Relaxed point defects in CuTiPS5 (P-1)

Each is one defect in a periodic cell, named by the atoms that it adds and removes. Nearby atoms may have rearranged, and its site needn't be the most stable one. Unless it was free, the lattice is the bulk crystal's, which may come from another functional.

Ti in place of one S atom (Cu12P12S59Ti13, charge +3, atomic moments summing to 0.8 μB), loosely relaxed in r2SCAN+rVV10:
96
Lattice="-8.5299 -6.6875 -0.0383 -3.8246 13.3517 0.0709 -5.4028 3.6549 -14.2865" pbc="T T T"
Ti -16.662 7.021 -14.256
Ti -13.501 6.958 -14.26
Ti -11.873 13.776 -14.218
S -9.95 4.649 -13.172
S -13.276 4.708 -13.176
S -6.163 4.778 -13.237
S -8.431 11.509 -13.157
S -15.285 11.56 -13.233
S -11.656 11.574 -13.17
S -9.676 1.446 -12.768
S -8.12 7.886 -12.81
S -15.044 7.967 -12.837
S -13.163 0.882 -12.59
S -11.584 7.437 -12.551
S -9.993 14.29 -12.55
Cu -9.665 -0.756 -12.292
Cu -8.056 5.689 -12.252
P -13.081 -1.147 -12.173
P -11.637 5.429 -12.2
Cu -15.117 5.805 -12.206
P -10.038 12.272 -12.054
Ti -9.512 3.379 -10.932
S -12.94 -1.708 -10.282
S -11.447 4.751 -10.254
S -9.655 -1.164 -10.125
S -7.92 5.122 -10.089
S -10.108 11.793 -10.144
S -6.567 11.842 -10.014
S -8.003 1.857 -9.666
S -6.585 8.152 -9.566
S -13.401 8.091 -9.508
S -9.845 8.056 -9.54
S -8.081 14.949 -9.512
P -9.877 0.695 -9.449
P -15.071 6.906 -9.159
Cu -6.154 0.411 -9.102
P -8.198 6.941 -9.121
Cu -5.067 6.633 -8.948
Cu -11.627 6.743 -8.903
S -13.121 3.391 -7.575
S -6.148 3.587 -7.496
S -11.604 10.042 -7.483
S -9.702 0.296 -7.365
Ti -4.613 1.838 -7.157
Ti -7.785 1.957 -7.153
S -11.217 -3.168 -7.141
S -9.748 3.636 -7.09
S -8.122 6.652 -7.103
Ti -6.189 8.436 -7.109
S -8.141 10.121 -7.096
S -6.596 13.379 -7.068
Ti -13.204 8.378 -7.048
Ti -10.049 8.381 -7.026
S -6.306 0.206 -6.861
Ti -11.528 1.815 -6.893
S -4.548 6.77 -6.801
S -11.616 6.703 -6.636
Cu -6.168 3.331 -5.238
Cu -11.602 9.905 -5.205
Cu -4.676 10.001 -5.228
P -2.721 3.273 -5.052
P -9.664 3.388 -5.031
P -8.123 9.936 -5.039
S -9.654 -4.698 -4.703
S -4.347 1.997 -4.718
S -8.075 2.086 -4.734
S -6.485 8.674 -4.694
S -11.315 2.099 -4.607
S -9.725 8.65 -4.627
S -11.247 -1.653 -4.224
S -8.109 11.703 -4.19
S -7.787 -1.449 -4.136
S -9.647 5.121 -4.141
S -13.157 5.259 -4.072
S -6.174 5.263 -4.016
P -7.766 -1.869 -2.218
P -6.182 4.766 -2.116
P -4.608 11.507 -2.116
Cu -4.27 -2.08 -2.048
Cu -9.64 4.508 -1.985
Cu -2.702 4.505 -2.009
S -7.708 -3.868 -1.655
S -6.18 2.746 -1.623
S -4.646 9.503 -1.576
S -9.68 2.337 -1.377
S -2.688 2.344 -1.381
S -8.086 9.131 -1.306
S -9.394 -1.16 -1.086
S -6.156 -1.061 -1.145
S -2.403 -1.065 -1.1
S -11.504 5.551 -1.073
S -7.789 5.498 -0.994
S -4.545 5.511 -1.021
Ti -5.869 -3.217 -0.019
Ti -1.084 3.341 0.016
Ti -4.268 3.355 -0.02

Ti in place of one S atom (Cu12P12S59Ti13, charge +1, atomic moments summing to 0.8 μB), relaxed in r2SCAN+rVV10:
96
Lattice="-8.5299 -6.6875 -0.0383 -3.8246 13.3517 0.0709 -5.4028 3.6549 -14.2865" pbc="T T T"
Ti -11.256 0.337 -14.29
Ti -9.701 6.992 -14.24
Ti -6.506 6.965 -14.245
S -6.202 4.749 -13.181
S -13.23 4.781 -13.197
S -9.996 4.774 -13.204
S -8.402 11.509 -13.206
S -15.312 11.489 -13.133
S -11.648 11.506 -13.147
S -9.661 1.35 -12.912
S -15.073 7.993 -12.92
S -8.098 7.925 -12.81
S -13.155 0.853 -12.608
S -11.601 7.533 -12.595
S -10.008 14.268 -12.605
Cu -8.101 5.713 -12.288
Cu -15.083 5.833 -12.279
Cu -9.661 -0.796 -12.242
P -13.129 -1.16 -12.125
P -11.617 5.524 -12.107
P -10.013 12.262 -12.098
S -11.646 5.05 -10.187
S -4.599 5.044 -10.172
S -10.032 11.812 -10.181
S -8.131 5.267 -10.073
S -6.575 11.976 -10.067
S -9.591 -1.258 -10.045
S -13.48 8.324 -9.55
S -9.786 8.293 -9.546
S -6.536 8.28 -9.542
S -8.142 15.026 -9.497
S -11.339 1.666 -9.441
S -8.094 1.844 -9.321
P -15.08 7.03 -9.211
P -8.173 7.085 -9.184
Cu -6.135 0.391 -9.069
P -9.701 0.456 -9.119
Cu -13.218 0.297 -9.046
Cu -11.656 7.012 -9.012
Ti -8.415 4.107 -7.898
S -13.153 3.439 -7.482
S -6.194 3.519 -7.364
S -11.607 10.166 -7.443
S -8.215 6.603 -7.169
S -11.246 -3.124 -7.112
S -9.679 0.147 -7.071
Ti -4.583 1.766 -7.116
Ti -13.244 8.493 -7.096
Ti -10.121 8.462 -7.069
Ti -6.226 8.525 -7.089
S -8.145 10.11 -7.07
S -6.514 13.404 -7.128
Ti -11.689 1.632 -7.005
Ti -7.591 1.585 -6.889
S -6.044 -0.065 -6.841
S -11.654 6.765 -6.756
S -4.732 6.711 -6.747
P -9.504 3.322 -5.408
Cu -11.603 9.943 -5.176
Cu -4.631 9.93 -5.186
Cu -6.171 3.262 -5.106
P -2.709 3.294 -5.026
P -8.139 9.912 -5.006
S -11.187 2.1 -4.766
S -9.642 -4.681 -4.724
S -4.31 1.996 -4.674
S -9.758 8.637 -4.652
S -6.512 8.648 -4.668
S -8.047 1.997 -4.6
S -9.572 5.021 -4.366
S -11.229 -1.646 -4.18
S -8.116 11.682 -4.174
S -7.77 -1.448 -4.082
S -13.155 5.229 -4.125
S -6.126 5.253 -4.026
P -7.76 -1.909 -2.169
Cu -9.637 4.508 -2.16
P -4.614 11.465 -2.168
Cu -4.279 -2.168 -2.058
P -6.168 4.785 -2.116
Cu -2.7 4.497 -1.966
S -7.75 -3.917 -1.659
S -6.168 2.772 -1.636
S -4.622 9.459 -1.648
S -9.662 2.355 -1.45
S -2.706 2.33 -1.352
S -8.105 9.024 -1.34
S -11.499 5.53 -1.172
S -6.139 -1.141 -1.106
S -2.406 -1.143 -1.131
S -7.818 5.513 -1.074
S -9.378 -1.183 -1.046
S -4.556 5.529 -1.014
Ti -8.087 3.316 -0.019
Ti -11.251 3.354 -0.049
Ti -6.499 10.031 0.036

Ti in place of one S atom (Cu12P12S59Ti13, charge +5, atomic moments summing to 0.9 μB), relaxed in r2SCAN+rVV10:
96
Lattice="-8.5299 -6.6875 -0.0383 -3.8246 13.3517 0.0709 -5.4028 3.6549 -14.2865" pbc="T T T"
Ti -6.546 6.821 -14.227
Ti -11.319 0.124 -14.13
Ti -11.972 13.441 -14.033
S -13.235 4.722 -13.154
S -10.008 4.732 -13.186
S -6.272 4.604 -13.117
S -15.407 11.244 -13.101
S -8.385 11.378 -13.109
S -15.121 7.919 -12.988
S -8.126 7.886 -12.894
S -11.649 11.285 -12.949
S -9.712 1.094 -12.734
S -11.628 7.512 -12.669
S -10.017 14.116 -12.554
Cu -8.142 5.709 -12.299
Cu -15.08 5.792 -12.278
S -13.167 0.554 -12.233
P -11.618 5.524 -12.11
Cu -13.575 12.242 -12.102
P -9.99 12.128 -11.985
P -13.183 -1.534 -11.909
S -11.582 5.137 -10.165
S -7.878 5.381 -10.116
S -10.26 -1.336 -9.979
S -9.986 11.765 -10.039
S -6.568 12.177 -10.034
Cu -13.185 0.989 -9.885
S -8.009 1.55 -9.714
S -11.076 2.016 -9.707
S -6.705 8.679 -9.709
S -9.789 8.346 -9.592
S -13.348 8.492 -9.585
S -8.119 15.255 -9.531
P -8.118 7.155 -9.308
P -14.974 7.257 -9.269
P -9.741 0.505 -9.243
Cu -6.116 0.438 -9.071
Cu -11.596 7.089 -9.004
Ti -4.134 4.675 -8.933
S -4.508 6.777 -7.659
S -13.168 3.617 -7.612
S -6.085 3.689 -7.647
Ti -6.178 8.562 -7.375
S -11.467 10.31 -7.428
Ti -7.745 1.951 -7.269
Ti -11.491 2.051 -7.303
S -8.036 6.869 -7.264
S -11.16 -2.979 -7.19
S -9.626 0.275 -7.206
S -9.636 3.704 -7.238
Ti -9.957 8.564 -7.154
S -6.487 13.652 -7.176
Ti -4.56 1.872 -7.111
Ti -13.072 8.64 -7.133
S -8.029 10.314 -7.036
S -6.162 0.262 -6.809
S -11.564 6.919 -6.73
Cu -6.177 3.456 -5.354
Cu -4.651 9.932 -5.327
P -9.671 3.423 -5.175
Cu -11.549 10.071 -5.169
P -7.916 9.721 -5.087
P -2.703 3.535 -5.022
S -11.282 2.099 -4.864
S -8.031 2.168 -4.856
S -9.638 -4.481 -4.795
S -6.334 8.454 -4.847
S -4.317 2.226 -4.739
S -9.617 8.724 -4.614
S -11.171 -1.43 -4.175
S -9.8 5.124 -4.23
S -6.217 5.306 -4.073
S -7.438 -1.424 -3.952
S -5.394 11.722 -4
S -7.493 11.557 -3.923
P -6.207 4.735 -2.173
P -7.683 -1.974 -2.051
Cu -9.667 4.371 -2.107
Cu -2.694 4.478 -2.004
P -4.814 11.253 -1.866
Cu -4.289 -2.277 -1.846
S -6.2 2.709 -1.724
S -7.733 -4.004 -1.552
S -4.741 9.25 -1.578
S -9.711 2.214 -1.449
S -2.698 2.284 -1.409
S -11.618 5.414 -1.261
S -8.151 8.88 -1.206
S -7.856 5.426 -1.094
S -4.593 5.467 -1.073
S -9.353 -1.292 -1.006
S -6.112 -1.279 -0.892
S -2.496 -1.282 -0.839
Ti -8.089 3.219 -0.052
Ti -11.275 3.182 -0.028
Ti -4.332 3.263 -0.012

Ti in place of one Cu atom (Cu11P12S60Ti13, charge +3), loosely relaxed in r2SCAN+rVV10:
96
Lattice="-8.5299 -6.6875 -0.0383 -3.8246 13.3517 0.0709 -5.4028 3.6549 -14.2865" pbc="T T T"
Ti -11.178 0.32 -14.297
Ti -6.597 6.991 -14.256
Ti -9.749 7.027 -14.249
Ti -11.844 13.649 -14.21
S -13.21 4.766 -13.178
S -9.978 4.805 -13.212
S -6.268 4.761 -13.161
S -8.366 11.46 -13.168
S -15.322 11.444 -13.149
S -11.607 11.445 -13.145
S -9.632 1.294 -12.868
S -15.061 7.966 -12.875
S -8.127 7.982 -12.821
S -11.604 7.541 -12.587
S -9.99 14.196 -12.554
S -13.142 0.838 -12.392
P -13.147 -1.223 -12.213
Cu -15.058 5.805 -12.242
Cu -8.15 5.803 -12.228
Cu -13.445 12.47 -12.19
P -11.599 5.526 -12.103
P -9.981 12.178 -12.052
S -11.587 5.049 -10.186
S -4.62 5.051 -10.174
S -9.665 -1.437 -10.086
S -8.108 5.257 -10.052
S -9.998 11.69 -10.142
S -6.533 11.952 -10.03
Ti -13.144 0.635 -9.734
S -11.078 1.773 -9.66
S -7.953 1.573 -9.578
S -6.667 8.475 -9.627
S -13.445 8.302 -9.511
S -9.792 8.263 -9.529
S -8.133 14.959 -9.472
P -9.542 0.304 -9.224
P -15.043 7.006 -9.176
P -8.209 6.997 -9.183
Cu -6.113 0.281 -9.009
Cu -11.633 6.983 -8.975
S -13.14 3.593 -7.551
S -6.169 3.482 -7.492
S -4.616 6.864 -7.384
S -11.583 10.168 -7.424
S -9.685 0.131 -7.183
S -11.244 -3.142 -7.109
Ti -7.709 1.785 -7.12
Ti -4.571 1.793 -7.099
Ti -11.492 1.975 -7.139
S -9.639 3.593 -7.145
S -8.046 6.819 -7.145
Ti -13.189 8.486 -7.062
Ti -10.051 8.465 -7.073
Ti -6.261 8.676 -7.1
S -8.14 10.27 -7.094
S -6.512 13.425 -7.086
S -6.175 0.102 -6.74
S -11.587 6.786 -6.71
Cu -4.609 9.96 -5.252
Cu -6.182 3.282 -5.225
Cu -11.593 9.942 -5.153
P -9.637 3.314 -5.084
P -2.71 3.305 -5.016
P -8.127 9.987 -5.036
S -11.292 1.991 -4.78
S -9.634 -4.67 -4.698
S -8.07 2.014 -4.707
S -4.319 2.013 -4.668
S -6.459 8.687 -4.743
S -9.69 8.675 -4.649
S -11.233 -1.615 -4.21
S -9.677 5.045 -4.193
S -13.146 5.211 -4.085
S -6.201 5.256 -4.078
S -8.066 11.719 -4.14
S -7.736 -1.457 -4.028
P -6.192 4.787 -2.161
P -7.748 -1.899 -2.113
P -4.604 11.431 -2.123
Cu -4.259 -2.174 -2.035
Cu -9.656 4.474 -2.024
Cu -2.706 4.532 -1.993
S -6.174 2.775 -1.651
S -4.614 9.422 -1.622
S -7.75 -3.899 -1.537
S -9.658 2.307 -1.4
S -2.72 2.365 -1.364
S -8.078 9.014 -1.329
S -6.105 -1.155 -1.05
S -2.393 -1.17 -1.087
S -11.517 5.502 -1.09
S -7.819 5.501 -1.058
S -4.577 5.545 -1.066
S -9.386 -1.168 -1.019
Ti -11.237 3.311 0.008
Ti -8.076 3.302 0.006

Ti in place of one Cu atom (Cu11P12S60Ti13, charge +2, atomic moments summing to 0.8 μB), loosely relaxed in r2SCAN+rVV10:
96
Lattice="-8.5299 -6.6875 -0.0383 -3.8246 13.3517 0.0709 -5.4028 3.6549 -14.2865" pbc="T T T"
Ti -11.19 0.313 -14.292
Ti -9.738 7.017 -14.252
Ti -6.58 6.98 -14.252
Ti -11.854 13.647 -14.213
S -6.263 4.747 -13.187
S -13.207 4.77 -13.179
S -9.975 4.803 -13.208
S -15.32 11.432 -13.177
S -8.371 11.463 -13.167
S -11.611 11.445 -13.142
S -9.638 1.289 -12.871
S -15.062 7.966 -12.875
S -8.122 7.975 -12.828
S -11.6 7.543 -12.594
S -9.994 14.199 -12.555
S -13.142 0.812 -12.415
P -13.144 -1.246 -12.21
Cu -15.06 5.807 -12.244
Cu -8.133 5.797 -12.236
Cu -13.459 12.467 -12.195
P -11.595 5.53 -12.099
P -9.987 12.182 -12.05
S -4.617 5.04 -10.19
S -11.591 5.061 -10.184
S -9.668 -1.418 -10.089
S -8.102 5.278 -10.055
S -9.997 11.698 -10.141
S -6.533 11.955 -10.031
Ti -13.141 0.647 -9.725
S -11.052 1.794 -9.664
S -7.942 1.58 -9.576
S -6.689 8.497 -9.626
S -13.447 8.306 -9.51
S -9.801 8.272 -9.526
S -8.134 14.958 -9.471
P -9.548 0.327 -9.223
P -15.044 7.009 -9.174
P -8.2 7.021 -9.182
Cu -6.117 0.287 -9
Cu -11.632 6.995 -8.964
S -13.138 3.574 -7.568
S -6.167 3.484 -7.49
S -11.587 10.174 -7.422
S -4.621 6.845 -7.337
S -9.667 0.117 -7.186
Ti -11.529 1.925 -7.156
S -11.245 -3.143 -7.108
Ti -7.721 1.794 -7.117
Ti -4.578 1.794 -7.1
S -9.641 3.577 -7.135
S -8.065 6.809 -7.147
Ti -13.183 8.487 -7.06
Ti -10.037 8.477 -7.071
Ti -6.225 8.629 -7.113
S -8.138 10.261 -7.081
S -6.512 13.426 -7.086
S -6.174 0.108 -6.732
S -11.588 6.794 -6.7
Cu -4.613 9.995 -5.258
Cu -6.188 3.279 -5.225
Cu -11.586 9.94 -5.155
P -9.654 3.302 -5.086
P -2.711 3.305 -5.018
P -8.111 9.979 -5.034
S -11.308 2.006 -4.775
S -9.634 -4.664 -4.696
S -8.073 2.011 -4.702
S -4.319 2.015 -4.667
S -6.447 8.701 -4.734
S -9.686 8.673 -4.644
S -11.232 -1.615 -4.209
S -9.678 5.037 -4.192
S -13.146 5.238 -4.071
S -6.193 5.254 -4.075
S -8.069 11.714 -4.137
S -7.74 -1.455 -4.031
P -6.19 4.784 -2.162
P -7.748 -1.902 -2.118
P -4.609 11.444 -2.12
Cu -4.26 -2.175 -2.033
Cu -9.66 4.477 -2.022
Cu -2.702 4.526 -1.994
S -6.175 2.772 -1.65
S -7.749 -3.905 -1.555
S -4.615 9.432 -1.621
S -9.661 2.311 -1.399
S -2.714 2.36 -1.368
S -8.079 9.014 -1.332
S -6.108 -1.159 -1.051
S -2.399 -1.17 -1.077
S -11.518 5.505 -1.08
S -7.816 5.5 -1.058
S -4.574 5.539 -1.065
S -9.382 -1.174 -1.02
Ti -11.242 3.315 0.008
Ti -8.077 3.303 0.006

Ti in place of one P atom (Cu12P11S60Ti13, charge -1), loosely relaxed in r2SCAN+rVV10:
96
Lattice="-8.5299 -6.6875 -0.0383 -3.8246 13.3517 0.0709 -5.4028 3.6549 -14.2865" pbc="T T T"
Ti -11.286 0.269 -14.277
Ti -16.648 7.016 -14.268
Ti -6.473 6.925 -14.225
S -15.191 11.402 -13.273
S -6.371 4.734 -13.247
S -13.206 4.798 -13.196
S -9.972 4.812 -13.217
S -11.609 11.473 -13.157
S -8.373 11.502 -13.178
S -9.663 1.301 -12.92
S -15.055 7.994 -12.863
S -8.097 7.982 -12.877
S -13.137 0.985 -12.729
S -11.585 7.558 -12.612
S -10.006 14.242 -12.578
Cu -15.056 5.825 -12.248
Cu -8.119 5.82 -12.246
Cu -13.465 12.492 -12.215
P -11.585 5.548 -12.116
P -9.999 12.234 -12.08
Ti -13.117 -1.207 -12.047
S -11.578 5.07 -10.205
S -10.001 11.753 -10.169
S -9.646 -1.405 -10.109
S -8.099 5.263 -10.07
S -6.527 11.946 -10.039
S -4.558 4.955 -9.881
S -11.285 1.598 -9.563
S -8.055 1.633 -9.571
S -13.446 8.294 -9.548
S -9.693 8.288 -9.544
S -6.465 8.285 -9.537
S -8.139 14.965 -9.493
P -9.66 0.337 -9.222
P -15.055 7.006 -9.192
P -8.081 7.009 -9.19
Cu -13.137 0.302 -9.003
Cu -6.186 0.349 -9.038
Cu -11.569 7.023 -9.012
S -13.14 3.509 -7.515
S -6.189 3.493 -7.485
S -11.574 10.18 -7.492
S -11.254 -3.136 -7.151
S -9.661 0.083 -7.176
Ti -11.567 1.816 -7.139
Ti -7.768 1.819 -7.133
Ti -4.611 1.813 -7.133
S -9.675 3.548 -7.101
S -8.082 6.77 -7.141
Ti -13.158 8.502 -7.113
Ti -9.993 8.493 -7.117
Ti -6.19 8.512 -7.107
S -8.107 10.228 -7.088
S -6.512 13.444 -7.107
S -6.192 0.127 -6.773
S -11.577 6.812 -6.747
S -4.619 6.839 -6.691
Cu -6.191 3.286 -5.225
Cu -11.581 9.974 -5.228
Cu -4.619 9.993 -5.211
P -9.67 3.303 -5.053
P -2.708 3.312 -5.067
P -8.101 9.997 -5.037
S -9.62 -4.646 -4.755
S -11.282 2.025 -4.7
S -8.064 2.023 -4.697
S -4.313 2.022 -4.697
S -9.709 8.707 -4.683
S -6.489 8.727 -4.677
S -11.23 -1.621 -4.239
S -9.656 5.058 -4.182
S -8.092 11.752 -4.174
S -7.755 -1.434 -4.102
S -13.135 5.263 -4.066
S -6.186 5.259 -4.065
P -7.753 -1.919 -2.187
P -6.185 4.793 -2.152
Cu -4.255 -2.161 -2.074
P -4.614 11.479 -2.115
Cu -9.661 4.514 -2.006
Cu -2.716 4.517 -2.027
S -7.748 -3.937 -1.697
S -6.191 2.783 -1.653
S -4.591 9.468 -1.616
S -9.661 2.349 -1.386
S -2.715 2.357 -1.413
S -8.07 9.033 -1.394
S -9.375 -1.192 -1.1
S -6.13 -1.169 -1.127
S -2.421 -1.153 -1.102
S -11.522 5.549 -1.07
S -4.561 5.546 -1.081
S -7.803 5.532 -1.049
Ti -8.068 3.337 0.017
Ti -4.268 3.343 -0.006
Ti -6.518 9.997 0.021

P in place of one Cu atom (Cu11P13S60Ti12, charge +4), loosely relaxed in r2SCAN+rVV10:
96
Lattice="-8.5299 -6.6875 -0.0383 -3.8246 13.3517 0.0709 -5.4028 3.6549 -14.2865" pbc="T T T"
Ti -13.36 6.941 -14.041
Ti -8.241 13.64 -13.994
S -13.199 4.778 -13.19
S -9.938 4.825 -13.214
S -6.217 4.838 -13.222
S -15.342 11.535 -13.19
S -8.386 11.471 -13.164
S -11.659 11.492 -13.144
S -9.642 1.358 -12.91
S -8.121 8.008 -12.877
S -15.061 7.942 -12.784
S -13.15 0.91 -12.64
S -11.572 7.566 -12.554
S -10.026 14.239 -12.496
Cu -9.685 -0.809 -12.268
Cu -15.059 5.767 -12.226
Cu -8.081 5.833 -12.248
P -13.14 -1.109 -12.135
P -11.521 5.523 -12.061
P -10.067 12.196 -12.013
S -11.552 5.043 -10.173
S -4.609 5.072 -10.202
S -9.68 -1.406 -10.113
S -8.088 5.255 -10.084
S -10.048 11.712 -10.124
S -6.529 11.899 -10.02
S -11.271 1.622 -9.576
S -8.04 1.628 -9.57
S -13.432 8.264 -9.556
S -6.481 8.299 -9.559
S -9.706 8.278 -9.548
S -8.13 14.935 -9.512
P -9.656 0.344 -9.228
P -15.038 6.987 -9.187
P -8.089 7.013 -9.205
Cu -13.138 0.339 -9.059
Cu -6.173 0.329 -9.034
Cu -11.567 7.004 -8.991
S -13.119 3.482 -7.511
S -6.188 3.472 -7.519
S -11.572 10.173 -7.5
S -11.246 -3.146 -7.157
S -9.649 0.086 -7.18
Ti -11.59 1.764 -7.174
Ti -7.732 1.775 -7.159
S -8.076 6.763 -7.155
Ti -4.57 1.795 -7.148
Ti -13.148 8.493 -7.109
Ti -9.987 8.499 -7.111
Ti -6.215 8.499 -7.131
S -8.094 10.227 -7.076
S -6.504 13.419 -7.108
S -9.671 3.586 -6.996
S -6.174 0.112 -6.773
S -4.624 6.795 -6.76
S -11.565 6.805 -6.725
Cu -6.17 3.224 -5.271
Cu -4.626 9.902 -5.228
Cu -11.578 9.987 -5.235
P -9.67 3.05 -5.053
P -2.701 3.292 -5.071
P -8.095 9.975 -5.029
S -9.604 -4.641 -4.749
S -4.295 1.988 -4.703
S -9.718 8.714 -4.669
S -6.498 8.675 -4.678
S -11.314 1.925 -4.644
S -8.013 1.955 -4.637
S -11.237 -1.624 -4.251
S -6.13 5.203 -4.15
S -8.071 11.745 -4.172
S -7.747 -1.395 -4.14
S -9.672 5.013 -4.087
S -13.177 5.191 -4.137
P -6.098 4.705 -2.279
P -7.748 -1.835 -2.232
P -4.685 11.396 -2.224
Cu -4.265 -2.108 -2.069
P -9.67 4.629 -2.07
Cu -2.69 4.564 -2.04
S -7.746 -3.841 -1.693
S -9.668 2.644 -1.561
S -6.227 2.762 -1.613
S -4.563 9.447 -1.56
S -2.704 2.398 -1.415
S -8.084 9.079 -1.37
S -11.339 5.558 -1.157
S -9.38 -1.093 -1.111
S -6.128 -1.085 -1.126
S -2.308 -1.124 -1.104
S -8.016 5.543 -1.144
S -4.668 5.56 -1.096
Ti -5.878 -3.267 -0.022
Ti -4.253 3.341 -0.003
Ti -1.085 3.388 0.008
Ti -6.536 10.017 0.046

P in place of one Cu atom (Cu11P13S60Ti12, charge +3, atomic moments summing to 0.8 μB), loosely relaxed in r2SCAN+rVV10:
96
Lattice="-8.5299 -6.6875 -0.0383 -3.8246 13.3517 0.0709 -5.4028 3.6549 -14.2865" pbc="T T T"
Ti -11.922 13.66 -14.224
Ti -16.731 6.971 -14.063
Ti -13.401 6.954 -14.062
S -13.206 4.774 -13.164
S -9.938 4.82 -13.206
S -6.218 4.839 -13.225
S -15.34 11.534 -13.194
S -11.657 11.483 -13.139
S -8.376 11.469 -13.148
S -9.645 1.354 -12.909
S -8.117 8.009 -12.872
S -15.061 7.958 -12.764
S -13.15 0.913 -12.642
S -11.567 7.555 -12.562
S -10.031 14.227 -12.51
Cu -9.679 -0.811 -12.271
Cu -15.058 5.775 -12.188
Cu -8.083 5.836 -12.249
P -13.139 -1.106 -12.146
P -11.547 5.521 -12.065
P -10.037 12.191 -12.024
S -11.562 5.039 -10.17
S -4.61 5.074 -10.212
S -9.68 -1.413 -10.112
S -8.085 5.255 -10.083
S -10.029 11.707 -10.129
S -6.529 11.887 -9.988
S -11.27 1.615 -9.58
S -8.04 1.619 -9.575
S -6.483 8.299 -9.557
S -13.436 8.256 -9.543
S -9.707 8.275 -9.547
S -8.127 14.926 -9.502
P -9.657 0.334 -9.23
P -15.039 6.971 -9.172
P -8.09 7.008 -9.205
Cu -13.14 0.337 -9.06
Cu -6.177 0.323 -9.031
Cu -11.563 7 -8.986
S -13.123 3.479 -7.518
S -6.184 3.473 -7.526
S -11.574 10.172 -7.498
S -11.247 -3.145 -7.153
S -9.651 0.084 -7.18
Ti -11.589 1.764 -7.181
Ti -7.732 1.777 -7.168
S -8.076 6.761 -7.154
Ti -4.571 1.792 -7.148
Ti -13.151 8.49 -7.108
Ti -9.989 8.499 -7.117
Ti -6.215 8.496 -7.132
S -8.094 10.225 -7.074
S -6.505 13.424 -7.087
S -9.673 3.577 -7.034
S -6.178 0.113 -6.769
S -4.624 6.795 -6.76
S -11.563 6.806 -6.722
Cu -6.166 3.234 -5.276
Cu -4.628 9.909 -5.234
Cu -11.579 9.988 -5.232
P -9.669 3.086 -5.077
P -2.702 3.297 -5.067
P -8.096 9.975 -5.027
S -9.606 -4.64 -4.745
S -11.306 1.949 -4.659
S -8.019 1.977 -4.654
S -4.297 1.993 -4.701
S -9.718 8.712 -4.67
S -6.497 8.676 -4.68
S -11.237 -1.623 -4.244
S -9.67 5.042 -4.154
S -8.073 11.741 -4.165
S -7.747 -1.393 -4.135
S -13.172 5.192 -4.128
S -6.14 5.204 -4.136
P -6.108 4.699 -2.261
P -7.749 -1.833 -2.224
P -4.679 11.386 -2.213
Cu -4.264 -2.111 -2.059
P -9.667 4.643 -2.112
Cu -2.696 4.564 -2.029
S -7.748 -3.838 -1.691
S -9.667 2.66 -1.574
S -6.211 2.754 -1.617
S -4.58 9.436 -1.572
S -2.706 2.397 -1.405
S -8.082 9.077 -1.363
S -7.996 5.541 -1.152
S -11.35 5.559 -1.169
S -9.382 -1.091 -1.11
S -6.128 -1.084 -1.123
S -2.305 -1.131 -1.098
S -4.671 5.556 -1.084
Ti -5.87 -3.269 -0.021
Ti -4.268 3.335 0.017
Ti -1.094 3.391 0.01

P in place of one Ti atom (Cu12P13S60Ti11, charge +1), loosely relaxed in r2SCAN+rVV10:
96
Lattice="-8.5299 -6.6875 -0.0383 -3.8246 13.3517 0.0709 -5.4028 3.6549 -14.2865" pbc="T T T"
Ti -11.919 13.668 -14.203
S -13.201 4.794 -13.196
S -9.958 4.821 -13.226
S -6.257 4.794 -13.225
S -15.347 11.476 -13.189
S -8.392 11.495 -13.169
S -11.638 11.473 -13.128
S -9.693 1.306 -12.87
S -15.056 7.982 -12.885
S -8.105 7.994 -12.888
S -13.161 0.855 -12.642
S -11.588 7.56 -12.631
S -10.014 14.235 -12.558
Cu -15.06 5.818 -12.25
Cu -8.107 5.828 -12.26
P -13.163 -1.164 -12.179
Cu -13.51 12.488 -12.179
P -11.577 5.552 -12.119
P -10.011 12.224 -12.059
S -4.636 5.017 -10.236
S -11.571 5.084 -10.204
S -9.701 -1.414 -10.062
S -8.09 5.287 -10.084
S -10.008 11.743 -10.146
S -6.509 11.948 -10.035
S -8.057 1.613 -9.578
S -13.431 8.313 -9.559
S -9.692 8.304 -9.544
S -6.479 8.339 -9.544
S -8.121 14.969 -9.514
S -11.339 1.598 -9.418
P -9.654 0.331 -9.195
P -15.03 7.015 -9.206
P -8.081 7.033 -9.199
Cu -13.277 0.267 -9.135
Cu -6.163 0.343 -9.047
Cu -11.561 7.041 -9.021
S -6.161 3.525 -7.536
S -11.552 10.207 -7.488
S -12.924 3.427 -7.421
S -11.236 -3.113 -7.164
Ti -7.69 1.829 -7.156
Ti -4.558 1.828 -7.159
S -9.701 3.476 -7.189
S -9.662 0.171 -7.115
P -11.451 1.826 -7.146
S -8.02 6.768 -7.148
Ti -13.144 8.521 -7.122
Ti -9.982 8.521 -7.124
Ti -6.15 8.502 -7.106
S -8.036 10.237 -7.076
S -6.491 13.457 -7.115
S -6.159 0.139 -6.776
S -11.557 6.838 -6.756
S -4.391 6.902 -6.84
Cu -6.168 3.319 -5.266
Cu -11.567 9.999 -5.227
P -9.664 3.326 -5.104
P -2.699 3.337 -5.073
Cu -4.756 10.058 -5.123
P -8.093 9.977 -5.026
S -11.34 2.035 -4.874
S -9.61 -4.617 -4.765
S -4.302 2.039 -4.723
S -8.06 2.057 -4.737
S -9.711 8.706 -4.691
S -6.489 8.682 -4.675
S -11.232 -1.598 -4.24
S -9.698 5.07 -4.239
S -7.739 -1.399 -4.11
S -6.206 5.267 -4.097
S -8.079 11.722 -4.14
S -13.17 5.31 -4.024
P -7.751 -1.881 -2.199
P -6.193 4.791 -2.18
P -4.635 11.498 -2.079
Cu -4.267 -2.167 -2.034
Cu -9.68 4.512 -2.05
Cu -2.707 4.526 -2.031
S -7.748 -3.892 -1.7
S -6.189 2.782 -1.676
S -4.629 9.482 -1.609
S -9.685 2.344 -1.416
S -2.711 2.358 -1.416
S -8.091 9.022 -1.334
S -9.379 -1.156 -1.099
S -6.132 -1.137 -1.108
S -11.522 5.543 -1.063
S -7.817 5.516 -1.081
S -4.576 5.55 -1.099
S -2.433 -1.141 -1.039
Ti -5.866 -3.324 -0.02
Ti -11.254 3.345 0.013
Ti -8.077 3.317 -0.01
Ti -1.119 3.335 -0.009
Ti -4.293 3.359 -0.007
